Relaxed point defects in MnMg3O4 (I4/mmm)

Each is one defect in a periodic cell, named by the atoms that it adds and removes. Nearby atoms may have rearranged, and its site needn't be the most stable one. Unless it was free, the lattice is the bulk crystal's, which may come from another functional.

One O vacancy (Mg36Mn12O47), relaxed in r2SCAN+U:
95
Lattice="-6.4164 -6.4164 4.2838 -4.2776 4.2776 -8.5675 6.4164 6.4164 -21.4188" pbc="T T T"
Mg -2.093 6.416 -25.703
O 2.136 8.557 -25.705
Mg -2.14 4.282 -23.561
O -2.127 6.416 -23.627
Mg 0.008 6.416 -23.556
O 2.139 6.416 -23.638
Mg -4.278 4.276 -21.412
O -2.139 4.278 -21.419
Mg 0.001 4.28 -21.426
Mn -2.132 6.417 -21.409
O 0.003 6.415 -21.416
Mn 2.136 6.412 -21.416
O 4.278 6.421 -21.42
O 0.001 4.275 -19.359
O 4.278 4.281 -19.354
Mg -4.285 2.139 -19.282
Mg 0.001 2.139 -19.328
Mg -2.138 4.273 -19.276
Mg 2.14 4.275 -19.279
Mg 0.001 6.403 -19.263
O -2.151 2.139 -19.211
O -2.138 6.412 -19.199
O 2.138 6.413 -19.2
Mn -0.001 0.123 -17.136
O -4.287 2.139 -17.134
Mg -2.185 2.139 -17.135
Mn 0.001 4.155 -17.134
O -2.138 4.272 -17.135
O 2.138 4.273 -17.134
Mn 4.281 4.282 -17.138
Mg -2.125 6.403 -17.135
O 0.001 6.38 -17.134
O -6.418 2.135 -15.066
O -2.152 2.138 -15.059
Mg -2.14 0.003 -14.991
Mg -4.287 2.136 -14.987
Mg -2.138 4.274 -14.993
Mg 2.139 4.275 -14.99
O -0.001 0.002 -14.911
Mg -0.001 2.139 -14.943
O 0.001 4.276 -14.91
O 4.278 4.278 -14.916
Mg -4.28 4.274 -12.858
O -2.139 4.278 -12.851
Mg -4.29 -0.011 -12.848
O -2.14 0 -12.848
Mn -6.417 2.127 -12.849
O -4.285 2.136 -12.849
Mn -2.149 2.137 -12.842
O 0 2.139 -12.84
Mg 0.002 4.281 -12.844
O -8.554 -0.003 -10.787
O -4.277 0 -10.783
O -0.003 0 -10.783
Mg -6.413 -0.01 -10.721
Mg -2.143 0.002 -10.708
Mg -4.281 2.149 -10.698
Mg 0 2.139 -10.705
Mg -2.139 4.282 -10.71
O -2.14 2.142 -10.632
O -4.277 -2.137 -8.564
Mg -2.142 -2.14 -8.565
Mn -8.545 0.001 -8.577
O -6.409 0.003 -8.57
Mn -4.277 0.012 -8.57
O -2.144 0.004 -8.566
Mn -0.008 0.006 -8.567
Mg -6.404 2.149 -8.57
O 0 2.139 -8.568
O -4.278 2.175 -8.568
Mg -2.153 2.152 -8.568
O -6.414 -2.138 -6.5
O -2.139 2.143 -6.504
Mg -4.275 -2.14 -6.425
O -8.542 0.001 -6.36
Mg -6.407 0.003 -6.432
O -4.276 0.004 -6.353
Mg -2.142 0.001 -6.426
O -0.003 -0.001 -6.352
Mg 0 2.139 -6.43
Mg -4.279 2.153 -6.439
O -8.556 -2.133 -4.284
Mn -6.409 -2.144 -4.284
O -4.273 -2.142 -4.285
O -6.408 0 -4.285
Mg -4.274 0.001 -4.287
O -2.139 -0.002 -4.287
Mn -2.146 2.139 -4.294
O -0.001 0.001 -2.225
O -6.414 -2.138 -2.069
Mg -4.273 -2.141 -2.144
O -2.14 -2.139 -2.069
Mg -2.139 0.002 -2.145
O -6.416 -4.278 -0.011
O -4.276 -2.139 -0.003
